Relaxed surfaces of BaMo4N6 (Pmm2)

Miller indices refer to the conventional cell with roughly a = 5.7 Å, b = 9.5 Å, c = 5.0 Å. A slab's termination, or an adsorbate's site, needn't be the most stable one. Unless it was free, the lattice is the bulk crystal's, which may come from another functional.

A (010) slab (8 Ba, 32 Mo and 48 N atoms), relaxed in r2SCAN:
88
Lattice="4.9775 0 0 0 11.5858 0 0 0 34.817" pbc="T T F"
Ba 0.761 4.439 8.211
Ba 3.249 11.432 8.211
N 2.427 1.41 10.019
N 4.915 2.873 10.016
N 2.432 4.319 10.03
N 2.417 10.101 10.05
N 4.921 11.55 10.032
N 4.908 5.768 10.052
N 2.409 7.203 10.054
N 4.896 8.667 10.051
Mo 4.098 1.423 11.233
Mo 1.61 2.858 11.23
Mo 4.089 4.312 11.249
Mo 4.083 7.222 11.218
Mo 1.593 8.644 11.214
Mo 1.61 5.775 11.255
Mo 4.098 10.092 11.252
Mo 1.599 11.556 11.252
N 4.924 2.866 12.643
N 2.442 1.412 12.651
N 2.435 4.316 12.66
N 4.924 5.766 12.667
N 2.435 7.211 12.668
N 4.916 8.651 12.66
N 2.432 10.103 12.666
N 4.925 11.553 12.66
Mo 1.604 2.863 14.049
Mo 4.095 1.418 14.067
Mo 4.093 4.313 14.071
Mo 1.601 5.761 14.082
Mo 4.091 7.208 14.069
Mo 1.599 8.658 14.052
Mo 4.09 10.104 14.075
Mo 1.602 11.553 14.078
N 4.893 2.864 15.25
N 2.421 1.427 15.285
N 2.42 4.301 15.29
N 4.93 5.76 15.281
N 2.417 7.22 15.291
N 4.887 8.658 15.256
N 2.417 10.096 15.292
N 4.93 11.555 15.278
Ba 1.337 2.862 17.407
Ba 3.426 5.761 17.409
Ba 1.337 8.655 17.41
Ba 3.426 11.553 17.408
N 2.417 1.427 19.526
N 2.417 4.303 19.525
N 4.93 5.762 19.539
N 2.421 7.22 19.532
N 2.42 10.094 19.527
N 4.93 11.553 19.536
N 4.887 2.865 19.561
N 4.893 8.657 19.567
Mo 4.091 1.415 20.748
Mo 4.09 4.311 20.742
Mo 1.602 5.76 20.739
Mo 4.095 7.211 20.75
Mo 4.093 10.106 20.746
Mo 1.601 11.554 20.735
Mo 1.599 2.865 20.765
Mo 1.604 8.656 20.768
N 2.435 1.418 22.149
N 4.916 2.858 22.157
N 2.432 4.31 22.151
N 4.925 5.76 22.157
N 2.442 7.205 22.166
N 4.924 8.659 22.174
N 2.435 10.109 22.157
N 4.924 11.559 22.15
Mo 4.083 1.429 23.599
Mo 1.593 2.851 23.603
Mo 4.098 4.299 23.565
Mo 1.599 5.763 23.565
Mo 4.098 7.216 23.584
Mo 1.61 8.65 23.587
Mo 4.089 10.104 23.568
Mo 1.61 11.568 23.562
N 2.409 1.41 24.763
N 4.896 2.874 24.766
N 2.417 4.308 24.767
N 4.921 5.757 24.785
N 2.427 7.203 24.798
N 4.915 8.665 24.8
N 2.432 10.111 24.787
N 4.908 11.561 24.765
Ba 3.249 5.639 26.606
Ba 0.761 10.232 26.606

A (010) slab (8 Ba, 32 Mo and 48 N atoms), relaxed in r2SCAN:
88
Lattice="5.7929 0 0 0 9.9549 0 0 0 34.817" pbc="T T F"
Ba 1.417 4.24 8.218
Ba 4.321 9.215 8.217
N 2.871 0.084 10.031
N 5.765 0.082 10.035
N 1.421 2.574 10.033
N 4.318 2.573 10.045
N 2.867 5.062 10.032
N 5.766 5.06 10.036
N 1.42 7.55 10.045
N 4.317 7.55 10.033
Mo 1.421 0.899 11.217
Mo 4.318 0.911 11.249
Mo 2.881 3.381 11.24
Mo 5.754 3.381 11.246
Mo 1.42 5.889 11.25
Mo 4.317 5.876 11.218
Mo 2.857 8.359 11.24
Mo 5.777 8.359 11.246
N 2.866 0.074 12.649
N 2.872 5.051 12.65
N 5.769 0.065 12.658
N 1.418 2.551 12.657
N 4.321 2.555 12.668
N 5.762 5.042 12.658
N 1.417 7.533 12.668
N 4.32 7.529 12.658
Mo 1.421 0.899 14.061
Mo 4.317 0.898 14.073
Mo 2.868 3.391 14.054
Mo 5.767 3.389 14.079
Mo 1.421 5.875 14.073
Mo 4.317 5.876 14.062
Mo 2.87 8.369 14.054
Mo 5.764 8.366 14.079
N 2.868 0.103 15.253
N 5.765 0.062 15.275
N 1.433 2.574 15.287
N 4.308 2.573 15.291
N 5.765 5.039 15.276
N 2.869 5.079 15.254
N 1.432 7.552 15.292
N 4.308 7.55 15.287
Ba 5.775 1.562 17.406
Ba 2.881 3.647 17.408
Ba 5.775 6.536 17.409
Ba 2.879 8.627 17.408
N 5.784 0.052 19.533
N 1.451 2.567 19.52
N 4.325 2.564 19.531
N 5.786 5.032 19.538
N 1.45 7.542 19.532
N 4.326 7.544 19.53
N 2.893 0.092 19.56
N 2.887 5.073 19.563
Mo 1.443 0.89 20.73
Mo 4.338 0.888 20.747
Mo 5.785 3.38 20.741
Mo 1.44 5.868 20.747
Mo 4.338 5.867 20.745
Mo 5.786 8.356 20.739
Mo 2.889 3.38 20.764
Mo 2.89 8.357 20.771
N 5.781 0.054 22.149
N 1.437 2.553 22.141
N 2.898 0.058 22.16
N 4.341 2.542 22.163
N 2.891 5.037 22.16
N 5.783 5.027 22.153
N 1.44 7.524 22.168
N 4.338 7.523 22.161
Mo 1.442 0.889 23.522
Mo 4.342 0.896 23.595
Mo 2.902 3.384 23.596
Mo 5.772 3.372 23.587
Mo 1.454 5.862 23.576
Mo 4.324 5.862 23.569
Mo 2.888 8.356 23.603
Mo 5.787 8.365 23.572
N 0.023 0.087 24.786
N 2.874 0.086 24.776
N 1.44 2.554 24.754
N 4.333 2.554 24.787
N 5.783 5.041 24.769
N 2.89 5.061 24.772
N 1.434 7.544 24.803
N 4.337 7.542 24.786
Ba 5.732 6.614 26.602
Ba 1.563 1.07 26.663

A (010) slab with Ba2 beyond the crystal's formula (10 Ba, 32 Mo and 48 N atoms), relaxed in r2SCAN:
90
Lattice="7.6376 0 0 1.1499 7.5505 0 0 0 34.817" pbc="T T F"
Ba 5.392 2.614 8.133
Ba 1.976 0.464 8.183
Ba 8.032 5.667 8.183
N 7.633 0.006 9.93
N 4.89 0.976 10.016
N 2.207 1.931 10.035
N 7.087 2.863 10.016
N 1.662 4.72 10.04
N 6.547 5.66 10.035
N 3.871 6.618 10.04
N 4.384 3.786 10.058
Mo 0.545 1.586 11.213
Mo 2.747 3.476 11.243
Mo 4.937 5.358 11.243
Mo 2.223 6.301 11.23
Mo 7.138 7.251 11.213
Mo 3.279 0.643 11.259
Mo 5.466 2.528 11.285
Mo 7.658 4.406 11.259
N 7.63 0.009 12.612
N 2.183 1.903 12.64
N 6.578 5.679 12.64
N 4.916 0.948 12.653
N 7.11 2.833 12.653
N 4.384 3.786 12.667
N 1.669 4.732 12.655
N 3.858 6.613 12.655
Mo 3.266 0.642 14.059
Mo 0.55 1.582 14.061
Mo 5.466 2.527 14.096
Mo 2.744 3.47 14.076
Mo 7.662 4.418 14.059
Mo 4.944 5.36 14.076
Mo 2.221 6.304 14.074
Mo 7.141 7.245 14.061
N 7.635 0.003 15.259
N 4.897 0.951 15.293
N 2.164 1.918 15.253
N 7.11 2.853 15.293
N 4.392 3.777 15.288
N 1.649 4.735 15.291
N 6.566 5.7 15.253
N 3.858 6.634 15.291
Ba 3.111 0.848 17.408
Ba 6.672 1.124 17.408
Ba 7.481 4.603 17.408
Ba 3.404 4.927 17.408
N 4.897 0.951 19.523
N 7.11 2.853 19.523
N 4.392 3.777 19.529
N 1.649 4.735 19.526
N 3.858 6.634 19.526
N 7.635 0.003 19.558
N 2.164 1.918 19.564
N 6.566 5.7 19.564
Mo 5.466 2.527 20.721
Mo 2.744 3.47 20.741
Mo 4.944 5.36 20.741
Mo 2.221 6.304 20.743
Mo 3.266 0.642 20.758
Mo 0.55 1.582 20.756
Mo 7.662 4.418 20.758
Mo 7.141 7.245 20.756
N 4.384 3.786 22.149
N 7.63 0.009 22.204
N 4.916 0.948 22.164
N 2.183 1.903 22.177
N 7.11 2.833 22.164
N 1.669 4.732 22.162
N 6.578 5.679 22.177
N 3.858 6.613 22.162
Mo 5.466 2.528 23.532
Mo 3.279 0.643 23.558
Mo 0.545 1.586 23.604
Mo 2.747 3.476 23.574
Mo 7.658 4.406 23.558
Mo 4.937 5.358 23.574
Mo 2.223 6.301 23.587
Mo 7.138 7.251 23.604
N 4.89 0.976 24.801
N 2.207 1.931 24.782
N 7.087 2.863 24.801
N 4.384 3.786 24.759
N 1.662 4.72 24.777
N 6.547 5.66 24.782
N 3.871 6.618 24.777
N 7.633 0.006 24.886
Ba 1.976 0.464 26.634
Ba 8.032 5.667 26.634
Ba 5.392 2.614 26.684

A (010) slab with Ba2 beyond the crystal's formula (4 Ba, 8 Mo and 12 N atoms), relaxed in r2SCAN:
24
Lattice="4.9775 0 0 0 5.7929 0 0 0 25.3085" pbc="T T F"
Ba 1.24 2.896 8.047
Ba 3.415 0 8.169
N 4.939 0 10.019
N 2.406 1.468 9.992
N 4.884 2.896 10.043
N 2.406 4.325 9.992
Mo 1.587 0 11.232
Mo 4.08 1.45 11.241
Mo 4.08 4.342 11.241
Mo 1.588 2.896 11.257
N 4.908 0 12.654
N 2.422 1.441 12.654
N 4.899 2.896 12.654
N 2.422 4.352 12.654
Mo 1.587 0 14.076
Mo 4.08 1.45 14.068
Mo 1.588 2.896 14.052
Mo 4.08 4.342 14.068
N 4.939 0 15.29
N 2.406 1.468 15.317
N 4.884 2.896 15.265
N 2.406 4.325 15.317
Ba 3.415 0 17.14
Ba 1.24 2.896 17.262
